Relaxed point defects in SrSiO3 (Pm-3m)

Each is one defect in a periodic cell, named by the atoms that it adds and removes. Nearby atoms may have rearranged, and its site needn't be the most stable one. Unless it was free, the lattice is the bulk crystal's, which may come from another functional.

Mn in place of one Si atom (MnO48Si15Sr16, charge +3, atomic moments summing to 2 μB), loosely relaxed in r2SCAN:
80
Lattice="7.3156 7.3156 0 7.3156 0 -7.3156 0 7.3156 -7.3156" pbc="T T T"
Mn 9.143 9.142 -12.803
Si 12.803 12.801 -12.804
O 5.486 5.485 -10.972
Sr 7.325 7.33 -10.981
Sr 10.963 7.33 -10.98
Sr 7.322 10.959 -10.974
Sr 10.965 10.959 -10.974
O 9.145 9.15 -10.898
Si 5.484 5.481 -9.146
O 7.31 5.484 -9.145
Si 9.142 5.487 -9.144
O 5.487 7.307 -9.148
O 9.144 7.311 -9.135
Si 5.487 9.139 -9.145
O 7.31 9.141 -9.134
Si 9.145 9.144 -9.111
O 10.981 9.142 -9.133
Si 12.803 9.139 -9.145
O 5.485 10.97 -9.143
O 9.144 10.979 -9.131
O 12.802 10.97 -9.142
Si 9.142 12.803 -9.144
O 10.974 12.799 -9.145
Sr 7.324 3.638 -7.308
O 5.487 5.484 -7.321
O 9.143 5.494 -7.322
Sr 3.649 7.325 -7.318
Sr 7.314 7.318 -7.319
Sr 10.974 7.317 -7.32
O 5.497 9.142 -7.319
O 9.144 9.142 -7.311
O 12.79 9.142 -7.319
Sr 3.647 10.955 -7.307
Sr 7.315 10.965 -7.314
Sr 10.974 10.967 -7.315
O 9.143 12.788 -7.322
Si 5.45 1.828 -5.487
O 7.237 1.827 -5.487
O 5.477 3.664 -5.488
O 9.144 3.734 -5.479
Si 1.83 5.45 -5.486
O 3.665 5.477 -5.487
Si 5.487 5.486 -5.489
O 7.31 5.494 -5.488
Si 9.145 5.518 -5.487
O 10.981 5.494 -5.488
O 1.829 7.234 -5.495
O 5.496 7.307 -5.487
O 9.144 7.316 -5.489
O 12.792 7.308 -5.488
O 3.734 9.142 -5.487
Si 5.521 9.144 -5.487
O 7.32 9.142 -5.487
Si 9.143 9.142 -5.487
O 10.966 9.142 -5.487
O 5.496 10.979 -5.488
O 9.144 10.967 -5.485
O 7.31 12.792 -5.487
Sr 3.657 0.003 -3.658
O 5.475 1.826 -3.655
Sr 3.66 3.652 -3.657
O 1.828 5.476 -3.651
O 5.486 5.485 -3.656
O 9.144 5.497 -3.651
Sr 7.315 7.319 -3.659
O 5.497 9.142 -3.655
O 9.144 9.144 -3.664
Sr 7.313 10.968 -3.656
Si 1.829 1.829 -1.863
O 3.665 1.828 -1.841
O 1.828 3.663 -1.839
O 3.658 5.484 -1.83
Si 5.484 5.481 -1.831
O 7.309 5.484 -1.83
O 5.485 7.308 -1.833
O 9.144 7.31 -1.844
O 7.31 9.143 -1.841
O 1.829 1.82 -0.076
Sr 0.008 0.011 -0.002
O 5.486 5.484 -0.006

Mn in place of one Si atom (MnO48Si15Sr16, charge +1, atomic moments summing to 3.8 μB), loosely relaxed in r2SCAN:
80
Lattice="7.3156 7.3156 0 7.3156 0 -7.3156 0 7.3156 -7.3156" pbc="T T T"
Mn 9.144 9.143 -12.803
Si 12.801 12.8 -12.803
O 5.487 5.484 -10.972
Sr 3.659 7.309 -10.968
Sr 7.311 7.313 -10.973
Sr 10.976 10.972 -10.972
Sr 14.627 10.973 -10.973
O 9.144 9.148 -10.899
Si 5.487 5.483 -9.146
O 7.314 5.484 -9.145
Si 9.144 5.486 -9.144
O 5.487 7.31 -9.145
O 9.144 7.311 -9.14
Si 5.486 9.141 -9.145
O 7.31 9.142 -9.138
Si 9.144 9.143 -9.113
O 10.977 9.142 -9.138
Si 12.801 9.141 -9.145
O 9.144 10.977 -9.138
O 12.802 10.971 -9.145
Si 9.144 12.801 -9.144
O 10.976 12.799 -9.146
Sr 7.312 3.657 -7.316
O 5.487 5.484 -7.319
O 9.144 5.491 -7.32
Sr 3.659 7.311 -7.319
Sr 7.313 7.311 -7.318
Sr 10.974 7.31 -7.32
O 5.495 9.143 -7.321
O 9.144 9.142 -7.31
O 12.793 9.142 -7.321
Sr 7.315 10.976 -7.319
Sr 10.973 10.977 -7.321
O 9.144 12.793 -7.321
Si 5.454 1.827 -5.487
O 7.242 1.827 -5.488
O 5.477 3.66 -5.488
O 9.144 3.731 -5.481
Si 1.828 5.452 -5.486
O 3.662 5.478 -5.487
Si 5.486 5.485 -5.488
O 7.31 5.492 -5.487
Si 9.144 5.517 -5.488
O 10.978 5.492 -5.487
O 1.829 7.238 -5.492
O 5.495 7.309 -5.488
O 9.144 7.32 -5.487
O 12.793 7.309 -5.487
O 3.731 9.142 -5.487
Si 5.519 9.143 -5.487
O 7.322 9.142 -5.488
Si 9.144 9.142 -5.487
O 10.966 9.142 -5.488
O 5.494 10.976 -5.488
O 9.144 10.965 -5.486
O 7.309 12.794 -5.487
O 5.477 1.826 -3.654
Sr 3.66 3.658 -3.656
Sr 7.312 3.656 -3.658
O 1.828 5.478 -3.654
O 5.486 5.484 -3.657
O 9.144 5.492 -3.653
Sr 3.662 7.312 -3.657
Sr 7.313 7.309 -3.654
O 5.495 9.142 -3.654
O 9.144 9.143 -3.664
Si 1.828 1.828 -1.862
O 3.662 1.827 -1.836
O 1.828 3.66 -1.836
O 5.486 3.656 -1.829
O 3.659 5.484 -1.83
Si 5.486 5.483 -1.83
O 7.313 5.484 -1.83
O 5.486 7.31 -1.829
O 9.143 7.31 -1.838
O 7.31 9.142 -1.836
O 1.828 1.821 -0.075
Sr 3.66 3.657 -0.002
O 5.486 5.484 -0.004
Sr 7.314 7.311 -0.002

Mn in place of one Si atom (MnO48Si15Sr16, charge -1, atomic moments summing to 3.9 μB), loosely relaxed in r2SCAN:
80
Lattice="7.3156 7.3156 0 7.3156 0 -7.3156 0 7.3156 -7.3156" pbc="T T T"
O 5.491 7.313 -12.803
Mn 9.144 9.142 -12.803
O 12.795 10.971 -12.802
Si 12.802 12.8 -12.803
O 5.486 5.485 -10.967
Sr 3.671 7.313 -10.964
Sr 7.333 7.309 -10.987
O 5.481 9.142 -10.966
Sr 7.335 10.976 -10.986
Sr 10.953 10.976 -10.985
Sr 14.619 10.973 -10.964
O 9.144 9.145 -10.853
O 5.486 3.659 -9.146
O 3.666 5.485 -9.145
Si 5.487 5.485 -9.145
O 7.307 5.485 -9.145
Si 9.144 5.484 -9.145
O 5.487 7.31 -9.145
O 9.144 7.308 -9.141
Si 5.486 9.142 -9.145
O 7.3 9.142 -9.127
Si 9.144 9.142 -9.125
O 10.988 9.142 -9.127
Si 12.802 9.142 -9.145
O 9.143 10.977 -9.137
Si 9.144 12.8 -9.145
Sr 3.67 3.657 -7.327
Sr 7.335 3.66 -7.304
Sr 10.953 3.658 -7.305
O 5.486 5.484 -7.323
O 9.144 5.534 -7.345
Sr 0.016 7.308 -7.303
Sr 3.64 7.309 -7.304
Sr 7.301 7.313 -7.325
Sr 10.988 7.313 -7.327
O 5.491 9.143 -7.324
O 9.144 9.14 -7.311
O 12.797 9.143 -7.324
Sr 7.302 10.972 -7.326
O 9.144 12.755 -7.345
Si 5.476 1.826 -5.488
O 7.226 1.827 -5.488
O 5.492 3.656 -5.487
O 9.144 3.865 -5.489
Si 1.828 5.428 -5.487
O 3.688 5.435 -5.488
Si 5.486 5.485 -5.487
O 7.284 5.533 -5.488
Si 9.144 5.54 -5.488
O 11.004 5.533 -5.488
O 1.829 7.104 -5.486
O 5.48 7.313 -5.487
O 9.144 7.326 -5.486
O 3.746 9.142 -5.487
Si 5.497 9.142 -5.488
O 7.318 9.142 -5.487
Si 9.144 9.142 -5.487
O 10.97 9.142 -5.487
O 9.144 10.958 -5.489
O 7.284 12.75 -5.487
O 5.486 5.484 -3.651
Sr 3.639 7.308 -3.67
O 5.491 9.143 -3.651
O 9.144 9.143 -3.664
Sr 3.669 3.657 -3.647
O 1.828 5.436 -3.63
O 9.144 5.53 -3.63
Sr 7.301 7.312 -3.649
Si 1.829 1.827 -1.85
O 3.672 1.826 -1.848
O 1.828 3.661 -1.834
O 5.486 3.659 -1.83
O 3.665 5.485 -1.829
Si 5.485 5.485 -1.829
O 7.306 5.485 -1.829
O 5.486 7.311 -1.829
O 9.143 7.307 -1.837
O 7.3 9.142 -1.848
O 1.828 1.822 -0.122
O 5.485 5.483 -0.007

Mn in place of one Si atom (MnO48Si15Sr16, charge -3, atomic moments summing to 4 μB), loosely relaxed in r2SCAN:
80
Lattice="7.3156 7.3156 0 7.3156 0 -7.3156 0 7.3156 -7.3156" pbc="T T T"
Sr 7.335 7.337 -14.606
Sr 10.95 10.948 -14.612
Mn 9.144 9.141 -12.803
Si 12.802 12.801 -12.802
Sr 7.308 3.669 -10.962
O 5.484 5.484 -10.965
Sr 3.669 7.304 -10.967
Sr 7.337 7.332 -10.998
Sr 10.951 7.334 -10.996
Sr 10.951 10.949 -10.995
Sr 7.337 10.951 -10.995
O 9.143 9.143 -10.771
O 5.485 3.665 -9.146
O 3.663 5.486 -9.144
Si 5.485 5.485 -9.145
O 7.302 5.485 -9.144
Si 9.144 5.484 -9.145
O 5.484 7.305 -9.145
O 9.143 7.292 -9.115
Si 5.486 9.143 -9.145
O 7.291 9.141 -9.116
Si 9.144 9.143 -9.109
O 10.997 9.141 -9.115
Si 12.801 9.143 -9.145
O 9.143 10.998 -9.115
Si 9.144 12.799 -9.146
Sr 7.338 3.634 -7.297
Sr 3.668 3.662 -7.327
O 5.484 5.484 -7.325
O 9.144 5.516 -7.337
Sr 3.638 7.338 -7.293
Sr 7.305 7.302 -7.326
Sr 10.982 7.304 -7.326
O 5.516 9.143 -7.341
O 9.143 9.141 -7.316
O 12.772 9.143 -7.341
Sr 7.305 10.979 -7.326
O 9.144 12.771 -7.344
O 3.658 1.828 -5.486
Si 5.449 1.827 -5.487
O 7.111 1.828 -5.486
O 5.456 3.681 -5.486
O 9.144 3.858 -5.486
Si 1.828 5.447 -5.488
O 3.682 5.453 -5.488
Si 5.486 5.486 -5.487
O 7.291 5.514 -5.488
Si 9.144 5.52 -5.487
O 10.997 5.514 -5.488
O 1.829 7.109 -5.49
O 5.515 7.289 -5.487
O 9.144 7.313 -5.487
O 12.771 7.289 -5.487
O 3.861 9.143 -5.487
Si 5.522 9.143 -5.487
O 7.314 9.143 -5.486
Si 9.144 9.141 -5.488
O 5.516 10.997 -5.487
O 9.144 10.969 -5.488
O 7.291 12.768 -5.489
Sr 7.303 7.302 -3.652
O 9.144 9.142 -3.66
O 5.457 1.828 -3.633
Sr 3.665 3.668 -3.644
O 1.829 5.454 -3.638
O 5.487 5.484 -3.649
O 9.145 5.515 -3.631
O 5.517 9.143 -3.633
Si 1.828 1.826 -1.866
O 3.681 1.825 -1.861
O 1.828 3.676 -1.86
O 9.144 7.286 -1.859
O 7.291 9.141 -1.861
O 5.488 3.665 -1.829
O 3.671 5.486 -1.828
Si 5.487 5.485 -1.83
O 7.309 5.486 -1.828
O 5.488 7.305 -1.829
O 1.828 1.824 -0.205
O 5.488 5.484 -0.009

Mn in place of one Si atom (MnO48Si15Sr16, charge -2, atomic moments summing to 4.8 μB), loosely relaxed in r2SCAN:
80
Lattice="7.3156 7.3156 0 7.3156 0 -7.3156 0 7.3156 -7.3156" pbc="T T T"
Sr 7.333 7.336 -14.606
Sr 10.949 10.945 -14.614
Mn 9.144 9.142 -12.803
Si 12.802 12.801 -12.803
Sr 7.303 3.675 -10.954
O 5.485 5.483 -10.963
Sr 3.676 7.295 -10.957
Sr 7.335 7.333 -11.001
Sr 10.952 7.335 -10.999
Sr 7.342 10.952 -10.994
Sr 10.946 10.95 -10.991
O 9.143 9.139 -10.765
O 5.487 3.667 -9.146
O 3.668 5.486 -9.144
Si 5.486 5.485 -9.145
O 7.304 5.486 -9.143
Si 9.144 5.483 -9.146
O 5.487 7.303 -9.146
O 9.143 7.286 -9.113
Si 5.486 9.143 -9.144
O 7.289 9.14 -9.115
Si 9.144 9.142 -9.107
O 10.999 9.139 -9.115
Si 12.801 9.143 -9.144
O 9.143 10.997 -9.113
Si 9.144 12.798 -9.146
Sr 7.339 3.632 -7.295
Sr 3.672 3.67 -7.339
O 5.486 5.482 -7.327
O 9.145 5.519 -7.342
Sr 3.639 7.338 -7.293
Sr 7.294 7.298 -7.33
Sr 10.994 7.3 -7.332
O 5.519 9.144 -7.342
O 9.143 9.14 -7.308
O 12.77 9.144 -7.342
Sr 7.3 10.987 -7.337
O 9.144 12.77 -7.342
Si 5.449 1.826 -5.487
O 7.107 1.829 -5.486
O 5.453 3.682 -5.486
O 9.145 3.864 -5.489
Si 1.828 5.447 -5.487
O 3.684 5.45 -5.488
Si 5.487 5.486 -5.487
O 7.289 5.515 -5.489
Si 9.144 5.522 -5.487
O 10.999 5.514 -5.489
O 1.829 7.105 -5.489
O 5.518 7.288 -5.486
O 9.145 7.322 -5.488
O 12.769 7.288 -5.486
O 3.866 9.145 -5.486
Si 5.523 9.142 -5.488
O 7.324 9.144 -5.486
Si 9.144 9.142 -5.488
O 10.964 9.144 -5.486
O 5.517 10.998 -5.487
O 9.145 10.962 -5.488
O 7.289 12.766 -5.488
O 9.143 9.14 -3.667
O 5.455 1.829 -3.632
Sr 3.67 3.673 -3.636
O 1.829 5.454 -3.633
O 5.485 5.483 -3.647
O 9.145 5.518 -3.632
Sr 7.297 7.293 -3.644
O 5.519 9.144 -3.632
Si 1.829 1.827 -1.868
O 3.684 1.825 -1.862
O 1.828 3.681 -1.86
O 9.143 7.286 -1.86
O 7.289 9.141 -1.862
O 5.487 3.667 -1.83
O 3.668 5.487 -1.828
Si 5.485 5.485 -1.83
O 7.303 5.486 -1.828
O 5.487 7.303 -1.831
O 1.827 1.824 -0.21
O 5.485 5.483 -0.012

Mn in place of one Si atom (MnO105Si34Sr35, atomic moments summing to 2.9 μB), relaxed in r2SCAN:
175
Lattice="0 -7.3156 -10.9733 7.3156 -10.9733 0 -10.9733 0 7.3156" pbc="T T T"
O 3.654 -16.457 -9.147
Si 5.455 -16.459 -9.145
O 5.472 -14.623 -9.145
Si 1.829 -12.801 -9.146
O 3.655 -12.795 -9.147
O 1.827 -10.976 -9.147
O -0.008 -9.158 -9.145
Si 1.828 -9.176 -9.145
O -1.844 -7.322 -9.146
O 1.836 -16.457 -7.318
O 5.473 -16.46 -7.309
Sr 0.004 -14.626 -7.319
Sr 3.655 -14.627 -7.314
O -1.827 -12.797 -7.317
O 1.829 -12.8 -7.316
Sr -0.003 -10.975 -7.313
Sr 3.659 -10.975 -7.312
O 1.828 -9.159 -7.309
O -1.83 -9.144 -7.315
Sr -3.66 -7.318 -7.314
Sr -0.003 -7.32 -7.313
Si -1.828 -16.459 -5.517
O 0.008 -16.459 -5.5
Si 1.833 -16.458 -5.49
O -1.828 -14.624 -5.501
O 1.83 -14.627 -5.487
O 5.487 -14.63 -5.487
O -3.658 -12.801 -5.487
Si -1.828 -12.799 -5.489
O 0.002 -12.801 -5.487
Si 1.83 -12.8 -5.486
O 3.659 -12.802 -5.487
Si 5.487 -12.802 -5.487
O -5.487 -10.972 -5.487
O -1.829 -10.972 -5.491
O 1.829 -10.974 -5.482
Si -5.487 -9.144 -5.486
O -3.659 -9.144 -5.486
Si -1.83 -9.147 -5.487
O -0.002 -9.145 -5.486
Si 1.828 -9.148 -5.484
O 3.658 -9.145 -5.486
O -5.487 -7.316 -5.487
O -1.83 -7.319 -5.486
O 1.828 -7.323 -5.472
O -3.658 -5.486 -5.487
Si -1.833 -5.488 -5.483
O -0.009 -5.487 -5.473
O -1.829 -16.454 -3.732
Sr -3.658 -14.627 -3.66
Sr 0.002 -14.627 -3.659
Sr 3.66 -14.628 -3.659
O -5.487 -12.801 -3.662
O -1.828 -12.787 -3.664
O 1.83 -12.802 -3.658
O 5.486 -12.802 -3.659
Sr -7.314 -10.975 -3.662
Sr -3.659 -10.971 -3.661
Sr 0.003 -10.972 -3.659
Sr 3.658 -10.973 -3.658
O -9.146 -9.158 -3.666
O -5.487 -9.144 -3.659
O -1.829 -9.147 -3.657
O 1.827 -9.149 -3.656
Sr -7.313 -7.318 -3.659
Sr -3.656 -7.319 -3.659
Sr -0.004 -7.32 -3.654
O -5.473 -5.486 -3.664
O -1.836 -5.489 -3.655
O 1.827 -5.488 -3.655
Sr -0.005 -3.657 -3.655
O -3.733 -16.46 -1.829
O -1.827 -14.557 -1.83
Si -5.49 -12.798 -1.83
O -3.664 -12.789 -1.829
Si -1.829 -12.771 -1.829
O 0.007 -12.788 -1.828
Si 1.832 -12.799 -1.828
O 3.659 -12.797 -1.829
Si 5.484 -12.801 -1.83
O -5.487 -10.973 -1.829
O -1.827 -10.97 -1.827
O 1.833 -10.972 -1.827
O 5.487 -10.973 -1.83
O -7.31 -9.157 -1.829
O -3.655 -9.151 -1.826
Si -5.484 -9.148 -1.827
Si -1.829 -9.145 -1.827
O 0 -9.146 -1.827
Si 1.829 -9.145 -1.829
O 3.656 -9.143 -1.833
O -9.147 -7.391 -1.827
O -5.473 -7.324 -1.828
O -1.83 -7.319 -1.826
O 1.827 -7.315 -1.831
Mn -9.145 -5.489 -1.829
O -7.241 -5.488 -1.829
Si -5.455 -5.487 -1.828
O -3.654 -5.489 -1.827
Si -1.83 -5.488 -1.829
O -0.004 -5.489 -1.83
Si 1.827 -5.487 -1.83
O -5.472 -3.651 -1.828
O -1.832 -3.658 -1.829
O -0.004 -1.829 -1.83
Sr -3.66 -14.629 0.001
O -5.487 -12.802 0.001
O -1.828 -12.789 0.008
O 1.83 -12.802 0.002
Sr -3.659 -10.971 0.004
Sr 0.005 -10.97 0.005
Sr 3.655 -10.974 -0.003
Sr 7.311 -10.975 -0.002
O -5.486 -9.145 0.004
O -1.827 -9.146 0.004
O 1.83 -9.142 0
O 5.473 -9.143 -0.007
Sr -7.314 -7.32 0.004
Sr -3.655 -7.32 0.005
Sr 0 -7.315 0
Sr 3.655 -7.311 -0.005
O -5.473 -5.487 0.007
O -1.831 -5.489 0
O 1.826 -5.485 -0.004
Sr -7.312 -3.656 0.002
Sr -3.655 -3.656 0.003
Sr -0.005 -3.661 -0.005
O -1.83 -1.829 -0.002
O -9.145 -5.494 0.075
O -3.659 -12.802 1.829
Si -1.827 -12.8 1.833
O 0.004 -12.802 1.83
O -5.487 -10.974 1.829
O -1.826 -10.971 1.836
O 1.831 -10.972 1.829
Si -5.487 -9.145 1.831
O -3.657 -9.144 1.832
Si -1.827 -9.144 1.83
O 0.004 -9.142 1.831
Si 1.829 -9.142 1.829
O -5.487 -7.318 1.83
O -1.827 -7.315 1.831
O 1.83 -7.311 1.827
O -7.309 -5.487 1.843
Si -5.484 -5.487 1.832
O -3.656 -5.488 1.833
Si -1.829 -5.486 1.829
O 0 -5.484 1.827
O -9.144 -3.652 1.84
O -5.487 -3.657 1.83
O -1.834 -3.659 1.827
Si -5.485 -1.829 1.83
O -3.659 -1.833 1.829
Si -1.832 -1.832 1.828
Si -9.145 -5.488 1.86
Sr -3.661 -10.974 3.655
Sr 0.004 -10.974 3.656
O -5.491 -9.144 3.657
O -1.827 -9.143 3.655
Sr -7.314 -7.319 3.66
Sr -3.659 -7.312 3.656
O -5.482 -5.486 3.659
Sr -7.312 -3.657 3.661
Sr -3.658 -3.658 3.658
O -9.145 -1.829 3.658
O -5.487 -1.829 3.659
O -1.829 -10.979 5.475
Si -5.49 -9.144 5.484
O -3.664 -9.144 5.473
O -5.486 -7.313 5.486
O -7.316 -5.487 5.484
Si -5.486 -5.485 5.484
O -9.147 -3.66 5.479
Si -9.146 -1.831 5.483
O -7.315 -1.828 5.486
